Relaxed surfaces of YMn3O5 (P63/mmc)

Miller indices refer to the conventional cell with roughly a = 3.5 Å, c = 22.2 Å. A slab's termination, or an adsorbate's site, needn't be the most stable one. Unless it was free, the lattice is the bulk crystal's, which may come from another functional.

A (1 1 -2 12) slab (60 Mn, 100 O and 20 Y atoms), relaxed in r2SCAN:
180
Lattice="5.9847 0 0 -0.1351 30.4381 0 0 0 27.7518" pbc="T T F"
O 2.8 22.036 7.697
O 2.709 7.046 7.847
Mn 1.459 8.664 8.029
O 3.289 9.604 7.99
Mn 4.131 23.429 7.99
O 2.723 24.773 8.106
O 3.819 12.382 8.369
O 1.967 27.534 8.392
Mn 5.649 11.833 8.491
O 1.937 2.967 8.649
Mn 0.158 26.991 8.562
O 3.912 18.153 8.704
Y 2.678 5.05 8.817
O 2.926 15.092 8.796
Y 3.152 20.212 8.837
Mn 1.648 23.188 8.847
O 2.704 30.319 8.752
Mn 1.115 14.652 8.91
Mn 4.514 29.873 8.868
Mn 3.8 8.058 8.98
O 5.88 8.04 9.083
O 1.026 10.635 9.138
O 0.615 5.29 9.324
Mn 3.092 10.883 9.33
O 5.256 20.559 9.32
O 5.661 23.364 9.288
Mn 2.713 26.053 9.416
Y 0.016 3.165 9.591
O 4.783 26.052 9.559
O 5.86 13.439 9.738
Mn 3.797 13.746 9.739
Y 5.812 18.413 9.667
O 5.838 28.701 9.657
Mn 1.923 28.942 9.734
O 5.087 1.142 9.804
O 0.712 16.376 9.83
Y 2.911 1.719 10.248
O 3.951 3.826 10.243
O 3.832 6.603 10.225
Y 2.899 16.932 10.289
O 1.86 19.106 10.272
Mn 0.075 6.685 10.396
O 3.74 9.412 10.525
O 3.07 21.803 10.54
Mn 5.824 9.641 10.603
Mn 5.132 21.883 10.571
O 1.778 24.66 10.587
Mn 5.757 24.751 10.689
O 2.93 12.139 10.781
O 2.662 27.371 10.866
Mn 0.939 12.396 11.23
O 3.891 14.939 11.197
Mn 4.709 27.631 11.168
O 1.794 30.152 11.169
O 1.02 2.54 11.403
O 4.781 17.784 11.459
Mn 3.949 5.194 11.712
O 0.701 8.046 11.677
Mn 1.876 20.541 11.705
O 4.987 23.313 11.833
Y 5.92 0.578 11.876
Mn 2.737 8.255 11.919
Y 5.874 15.818 11.916
Mn 2.853 23.495 11.9
O 0.008 5.569 11.989
O 5.826 10.964 12.145
O 5.787 20.803 12.067
O 5.752 26.032 12.084
Mn 3.808 11.277 12.449
O 3.902 1.384 12.5
O 0.898 13.891 12.546
O 1.91 16.64 12.489
Mn 1.762 26.467 12.475
O 4.793 29.066 12.541
Mn 0.959 3.952 12.862
Mn 4.803 19.165 12.938
O 3.87 6.945 13.089
Y 2.868 14.734 13.242
O 1.828 22.226 13.183
Y 2.786 29.887 13.19
O 2.893 4.429 13.29
Mn 5.879 7.028 13.255
O 2.744 9.758 13.335
O 2.88 19.705 13.339
Mn 5.849 22.256 13.338
O 2.881 24.98 13.364
Mn 0.812 10.207 13.796
O 3.813 12.732 13.848
Mn 4.779 25.447 13.825
O 0.937 0.271 13.892
Mn 3.926 2.755 13.942
O 4.892 15.471 13.92
O 1.784 27.931 13.874
Mn 1.907 17.996 13.972
O 5.824 3.222 14.403
Mn 2.855 5.946 14.429
O 5.824 8.498 14.428
O -0.025 18.445 14.433
Y 5.836 13.469 14.527
Mn 2.824 21.174 14.513
O 5.812 23.774 14.478
O 0.891 5.977 14.584
Y 5.784 28.753 14.577
O 4.834 21.258 14.678
Mn 3.901 9.037 14.83
Mn 1.761 24.25 14.904
O 1.822 14.312 15.222
O 3.777 29.574 15.226
Mn 0.959 1.735 15.291
O 0.81 11.562 15.279
Mn 4.896 16.926 15.319
O 4.804 26.818 15.267
O 2.878 17.239 15.622
O 2.953 2.17 15.682
O 2.917 7.399 15.7
Mn -0.018 19.949 15.848
O 2.711 22.633 15.779
Mn 5.852 4.707 15.867
O 3.717 4.889 15.934
Y 2.83 12.384 15.852
Y 2.785 27.624 15.89
Mn 0.843 7.661 16.062
O 2.018 20.156 16.091
Mn 4.755 23.008 16.054
O 3.923 10.418 16.309
O 1.7 25.662 16.364
Mn 1.781 15.807 16.539
Mn 3.997 0.571 16.598
O 4.813 13.263 16.571
O 0.791 28.489 16.598
O 0.059 0.831 16.9
O 5.774 16.064 16.987
Mn 2.948 3.451 17.078
O 0.943 3.542 17.18
Mn 3.572 6.319 17.197
O 5.635 6.399 17.228
Mn 2.881 18.561 17.165
O 4.964 18.79 17.243
Mn 2.645 21.517 17.372
O 0.86 9.096 17.496
Y 5.805 11.27 17.479
O 4.873 21.599 17.542
O 4.754 24.376 17.524
Y 5.794 26.483 17.518
O 2.008 11.825 17.938
Mn 4.908 14.456 18.029
O 2.845 14.764 18.031
O 3.618 27.06 17.962
Mn 0.663 29.698 18.032
Y 2.892 9.789 18.101
O 2.733 29.94 18.109
O 3.923 2.15 18.208
Y 2.704 25.037 18.176
Mn 0.008 2.149 18.35
O 3.449 7.643 18.448
Mn 5.613 17.319 18.438
O 2.106 22.912 18.444
O 3.044 4.838 18.479
O 1.694 17.567 18.63
O 2.825 20.163 18.685
Mn 4.905 20.144 18.787
Mn 1.073 5.014 18.92
Y 5.553 7.99 18.931
Mn 1.605 13.55 18.858
Y 0.043 23.152 18.95
Mn 4.056 28.768 18.898
O 5.779 13.11 18.972
O -0.119 28.321 19.015
O 4.792 10.049 19.064
O 0.783 25.235 19.118
Mn 2.563 1.211 19.204
Mn 3.056 16.37 19.277
O 0.754 0.668 19.374
O 4.886 15.82 19.399
O -0.002 3.429 19.66
Mn 1.261 19.538 19.739
Mn 4.575 4.773 19.777
O 5.416 18.599 19.777
O 0.011 21.157 19.92
O 5.905 6.166 20.07

A (1 0 -1 14) slab (48 Mn, 80 O and 16 Y atoms, net moment 0.6 μB), relaxed in r2SCAN with the first 54 atoms held:
144
Lattice="3.5047 0 0 0 47.4411 0 0 0 26.2232" pbc="T T F"
Y 0 10.741 11.128
O 0 13.012 11.104
Y 1.752 34.462 11.128
O 0 8.47 11.152
O 1.752 23.046 11.383
O 0 3.764 11.527
Mn 1.752 4.876 11.536
O 1.752 27.487 11.543
O 0 33.085 11.621
Mn 0 42.083 11.633
Mn 1.752 0.197 11.814
Mn 0 23.937 11.83
Mn 1.752 29.492 12.011
O 1.752 38.49 12.023
Mn 0 19.258 12.108
O 1.752 20.37 12.117
O 0 44.088 12.101
O 0 1.087 12.261
O 1.752 11.121 12.54
Y 1.752 13.392 12.516
O 1.752 15.663 12.492
Y 0 37.113 12.516
O 0 25.697 12.771
O 1.752 6.415 12.915
Mn 0 7.527 12.924
O 0 30.138 12.931
O 1.752 35.736 13.009
Mn 1.752 44.734 13.021
Mn 0 2.848 13.202
Mn 1.752 26.588 13.218
Mn 0 32.143 13.399
O 0 41.141 13.411
Mn 1.752 21.909 13.496
O 0 23.021 13.505
O 1.752 46.739 13.489
O 1.752 3.738 13.649
O 0 13.772 13.928
Y 0 16.043 13.904
O 0 18.314 13.881
Y 1.752 39.764 13.904
O 1.752 28.348 14.159
O 0 9.066 14.303
Mn 1.752 10.178 14.313
O 1.752 32.789 14.319
O 0 38.387 14.397
Mn 0 47.385 14.409
Mn 1.752 5.499 14.59
Mn 0 29.239 14.606
Mn 1.752 34.794 14.788
O 1.752 43.792 14.799
O 0 1.948 14.877
Mn 0 24.56 14.884
O 1.752 25.672 14.893
O 0 6.389 15.037
O 1.752 41.129 7.653
O 1.752 23.06 7.912
Mn 0 40.481 7.927
O 1.752 18.541 7.968
Mn 0 22.29 8.013
O 0 30.236 8.038
O 0 12.581 8.054
Mn 1.752 16.722 8.16
Mn 1.752 11.835 8.254
O 0 7.471 8.376
Y 1.752 29.128 8.633
O 0 3.195 8.725
Y 0 5.289 8.653
O 1.752 36.972 8.677
Mn 0 18.875 8.859
O 0 46.15 8.857
Mn 1.752 46.947 8.947
Mn 0 37.071 9.13
Mn 1.752 42.564 9.071
O 1.752 15.215 9.318
O 0 27.673 9.272
O 0 39.055 9.251
Mn 0 14.069 9.356
O 0 20.839 9.399
Mn 1.752 24.271 9.439
O 1.752 33.191 9.352
O 0 43.379 9.462
Y 1.752 8.126 9.589
Y 0 31.925 9.572
O 1.752 10.388 9.659
O 1.752 5.762 9.771
O 1.752 1.196 10.134
O 0 24.956 10.119
Mn 0 2.197 10.222
Mn 1.752 21.279 10.347
O 1.752 30.439 10.322
Mn 1.752 39.461 10.279
Mn 0 45.008 10.402
O 0 35.912 10.635
O 0 17.798 10.704
Mn 1.752 16.706 10.807
Mn 0 26.81 10.82
O 1.752 41.413 10.814
O 1.752 45.916 10.925
O 0 35.243 15.09
Y 1.752 18.751 15.25
O 1.752 16.478 15.282
O 1.752 21.014 15.348
Y 0 42.5 15.377
O 0 31.03 15.512
Mn 1.752 2.638 15.592
O 1.752 11.717 15.636
Mn 0 12.867 15.771
O 1.752 41.085 15.791
Mn 1.752 31.96 16.015
Mn 0 8.145 16.097
O 0 46.493 16.125
Mn 1.752 27.25 16.212
Mn 0 37.673 16.232
O 1.752 4.49 16.292
O 0 28.296 16.314
O 1.752 38.23 16.365
O 0 23.68 16.658
O 1.752 33.834 16.705
O 0 19.05 16.757
O 0 14.474 16.907
Y 0 21.317 16.9
Y 1.752 45.032 16.873
Mn 0 5.13 16.998
Mn 1.752 10.389 17
Mn 1.752 15.302 16.988
O 1.752 8.429 17.128
Mn 0 34.739 17.144
O 0 43.777 17.128
O 1.752 1.813 17.164
Mn 1.752 39.994 17.319
O 0 10.59 17.424
Mn 0 30.025 17.469
O 1.752 30.9 17.588
O 0 36.499 17.611
O 1.752 26.259 17.71
O 0 39.938 17.74
Y 0 0.373 17.81
Y 1.752 24.162 17.775
Mn 0 17.526 18.015
O 1.752 21.996 18.103
O 1.752 16.886 18.28
O 1.752 46.705 18.404
Mn 1.752 7.007 18.52
O 0 6.243 18.594

A (11-20) slab (36 Mn, 60 O and 12 Y atoms), relaxed in r2SCAN:
108
Lattice="5.9847 0 0 -0.1351 22.0069 0 0 0 24.0617" pbc="T T F"
O 1.953 5.374 7.63
O 3.897 16.633 7.63
O 1.85 1.155 7.725
Mn 1.867 3.113 7.72
Mn 1.762 7.942 7.744
O 1.789 9.883 7.704
O 4.06 12.124 7.704
Mn 4.087 14.065 7.744
Mn 3.983 18.894 7.72
O 4 20.852 7.725
Y 0 0 7.803
O 5.912 3.642 7.822
O 5.91 7.303 7.751
Y -0.068 11.003 7.799
O -0.06 14.703 7.751
O -0.062 18.365 7.822
Mn 0.112 5.469 8.013
Mn 5.737 16.538 8.013
Y 2.992 0 9.273
Mn 2.875 5.477 9.332
O 2.868 7.392 9.341
Y 2.925 11.003 9.278
O 2.982 14.615 9.341
Mn 2.975 16.53 9.332
O 5.002 1.063 9.381
O 2.932 3.584 9.433
Mn 4.873 7.877 9.409
O 4.939 9.926 9.371
O 0.911 12.081 9.371
Mn 0.977 14.13 9.409
O 2.917 18.423 9.433
O 0.848 20.944 9.381
Mn 4.916 3.094 9.459
O 4.859 5.533 9.508
O 0.991 16.474 9.508
Mn 0.934 18.913 9.459
O 2.002 1.054 11.135
O 1.928 5.551 11.136
Mn 1.922 7.935 11.123
O 1.936 9.948 11.125
O 3.913 12.059 11.125
Mn 3.927 14.072 11.123
O 3.921 16.456 11.136
O 3.848 20.953 11.135
Y 0 0 11.207
Mn 1.933 3.059 11.152
O 5.951 3.617 11.203
Mn 5.94 5.522 11.233
O 5.902 7.435 11.187
Y -0.068 11.003 11.204
O -0.053 14.572 11.187
Mn -0.09 16.485 11.233
O -0.101 18.39 11.203
Mn 3.916 18.948 11.152
Mn 2.948 5.522 12.829
Mn 2.902 16.485 12.829
Y 2.992 0 12.854
O 4.994 1.054 12.927
Mn 4.925 3.059 12.91
O 2.958 3.617 12.858
O 4.921 5.549 12.927
O 2.91 7.435 12.876
Mn 4.914 7.935 12.94
O 4.929 9.948 12.938
Y 2.925 11.003 12.858
O 0.921 12.059 12.938
Mn 0.935 14.072 12.94
O 2.94 14.572 12.876
O 0.929 16.458 12.927
O 2.891 18.39 12.858
Mn 0.924 18.948 12.91
O 0.856 20.953 12.927
Mn 1.924 3.094 14.603
O 5.925 3.583 14.629
O 1.867 5.532 14.555
O 3.983 16.475 14.555
O -0.075 18.424 14.629
Mn 3.926 18.913 14.603
O 2.01 1.063 14.68
Mn 5.867 5.476 14.73
O 5.86 7.392 14.721
Mn 1.88 7.877 14.654
O 1.946 9.925 14.692
O 3.903 12.081 14.692
Mn 3.969 14.13 14.654
O -0.011 14.615 14.721
Mn -0.018 16.531 14.73
O 3.84 20.944 14.68
Y 0 0 14.788
Y -0.068 11.003 14.785
Mn 3.105 5.469 16.049
Mn 2.745 16.538 16.049
O 2.919 3.642 16.24
O 2.93 18.365 16.24
Y 2.992 0 16.258
O 4.842 1.155 16.336
Mn 4.859 3.112 16.342
O 2.918 7.303 16.312
Mn 4.755 7.942 16.318
Y 2.925 11.003 16.263
Mn 1.095 14.065 16.318
O 2.932 14.704 16.312
Mn 0.99 18.895 16.342
O 1.007 20.852 16.336
O 4.945 5.373 16.433
O 4.782 9.883 16.358
O 1.068 12.124 16.358
O 0.904 16.634 16.433

A (10-12) slab (24 Mn, 40 O and 8 Y atoms), relaxed in r2SCAN:
72
Lattice="3.5047 0 0 0 22.842 0 0 0 27.8134" pbc="T T F"
O 1.752 9.475 7.703
Mn 0 10.081 8.315
Mn 1.752 7.678 8.361
O 1.752 14.859 8.379
O 1.752 5.895 8.708
O 0 7.941 8.927
O 0 0.709 9.157
Y 0 14.333 9.343
Mn 0 5.382 9.63
Y 1.752 1.913 9.719
Mn 0 21.711 9.792
O 0 3.422 10.151
O 0 10.362 10.364
O 0 19.722 10.472
O 1.752 13.214 10.742
Mn 0 8.491 10.909
Mn 0 17.61 10.921
O 1.752 21.813 10.916
Mn 1.752 11.302 11.021
O 0 15.676 11.19
O 0 6.6 11.34
Mn 1.752 19.992 11.422
O 1.752 8.718 11.685
O 1.752 1.843 11.898
O 1.752 18.165 11.887
Y 0 3.209 12.445
Mn 1.752 6.37 12.407
Y 1.752 14.743 12.375
Mn 1.752 22.823 12.69
O 1.752 4.482 13.116
O 1.752 11.156 13.091
O 1.752 20.496 13.346
Mn 1.752 9.323 13.579
O 0 13.913 13.579
O 0 22.581 13.705
Mn 0 11.951 13.857
Mn 1.752 18.108 13.959
O 1.752 7.481 14.111
O 1.752 16.145 14.242
Mn 0 20.738 14.235
O 0 9.567 14.469
O 0 2.737 14.699
O 0 18.904 14.723
Mn 0 7.237 15.125
Mn 0 0.848 15.409
Y 1.752 4.008 15.37
Y 0 15.316 15.446
O 0 5.375 15.917
O 0 11.896 15.929
O 0 21.338 16.131
Mn 0 10.069 16.392
O 1.752 0.618 16.475
O 1.752 14.385 16.636
Mn 0 18.762 16.792
O 0 8.248 16.898
Mn 1.752 12.45 16.896
Mn 1.752 21.569 16.908
O 0 16.85 17.071
O 1.752 10.338 17.344
O 1.752 19.698 17.455
O 1.752 3.796 17.664
Mn 1.752 8.349 18.022
Y 0 5.304 18.096
Mn 1.752 1.836 18.185
Y 1.752 15.741 18.477
O 1.752 6.509 18.657
O 1.752 22.121 18.889
O 0 1.325 19.109
O 0 15.233 19.451
Mn 1.752 19.98 19.504
Mn 0 22.384 19.456
O 0 20.588 20.115

A (11-22) slab (36 Mn, 60 O and 12 Y atoms), relaxed in r2SCAN:
108
Lattice="5.9847 0 0 -0.1351 22.2842 0 0 0 27.0754" pbc="T T F"
O 5.264 0.456 7.548
Mn 4.635 2.142 7.84
O 3.3 3.463 8.203
O 5.019 5.708 8.499
Mn 3.216 5.259 8.629
O 2.912 7.118 8.617
Mn 4.713 7.548 8.952
O 4.615 9.4 8.975
Y 0.112 22.227 9.282
Y 2.935 10.705 9.375
O 2.301 0.437 9.538
Mn 2.227 2.418 9.541
O 0.964 11.615 9.483
O 0.088 2.443 9.583
Mn 5.948 4.526 9.802
O 1.907 4.991 10.028
Mn 1.013 13.474 9.962
O 2.783 14.282 10.111
O 0.822 16.274 10.201
Mn 1.93 7.297 10.404
O 5.935 7.574 10.369
Mn 0.844 18.327 10.499
Mn 2.652 16.07 10.618
O 0.795 20.315 10.57
O 2.084 9.32 10.743
O 2.828 17.929 10.714
Y 5.912 10.029 10.787
Y 2.828 21.264 10.98
O 4.945 0.048 11.096
O 4.002 11.41 11.081
Mn 4.905 2.11 11.253
O 3.013 2.778 11.439
Mn 3.95 13.402 11.541
O 4.961 4.772 11.625
O -0.06 13.977 11.571
Mn 2.982 4.646 11.776
Mn -0.037 15.863 11.898
O 2.899 6.528 12.087
Mn 4.919 7.01 12.074
O 3.936 15.815 12.052
O -0.085 17.757 12.308
Mn 3.856 18.085 12.435
O 4.868 8.969 12.541
Y 5.833 20.98 12.615
Y 2.937 10.086 12.725
O 3.798 20.082 12.657
O 1.819 22.157 12.7
O 0.887 11.056 12.778
O -0.015 2.5 12.95
Mn 1.933 1.91 12.966
Mn 0.896 13.02 13.171
Mn -0.009 4.379 13.29
O 2.891 13.576 13.349
O 1.962 4.329 13.438
O 0.898 15.486 13.637
O -0.032 6.239 13.725
Mn 2.869 15.436 13.785
Mn 1.964 6.794 13.904
O 2.874 17.315 14.124
Mn 0.927 17.904 14.109
O 1.972 8.758 14.297
Y 5.907 9.728 14.35
O 0.906 19.941 14.374
O 4.912 22.016 14.416
O 3.976 10.846 14.534
Y 2.876 21.118 14.459
Mn 4.989 1.729 14.639
O 2.945 2.057 14.766
O 4.908 3.999 15.023
Mn 3.925 12.804 15.001
O -0.04 13.286 14.986
Mn 2.897 3.952 15.177
Mn 5.862 15.168 15.298
O 3.883 15.043 15.45
O 2.919 5.838 15.504
Mn 4.895 6.413 15.534
O 5.832 17.037 15.635
Mn 3.939 17.704 15.821
O 4.842 8.405 15.994
O 3.9 19.766 15.978
Y -0.103 20.834 16.094
Y 2.931 9.786 16.288
O 0.776 10.494 16.331
O 0.031 1.885 16.36
Mn 0.208 3.745 16.456
O 1.93 21.783 16.504
Mn 2.016 1.487 16.574
O 2.909 12.241 16.705
Mn 0.929 12.518 16.67
O 2.037 3.54 16.873
O 0.077 5.532 16.963
O 0.952 14.823 17.046
Mn 1.846 6.341 17.112
Mn 2.896 15.288 17.272
Mn 0.632 17.398 17.534
O 2.771 17.371 17.492
O 0.559 19.378 17.536
O 1.895 8.2 17.591
Y 5.908 9.11 17.699
Y 2.613 19.872 17.792
O 4.228 10.415 18.1
Mn 4.131 12.266 18.122
Mn 5.628 14.555 18.445
O -0.053 12.696 18.458
O 3.825 14.106 18.575
O 5.545 16.352 18.871
Mn 4.209 17.672 19.234
O 3.58 19.358 19.526
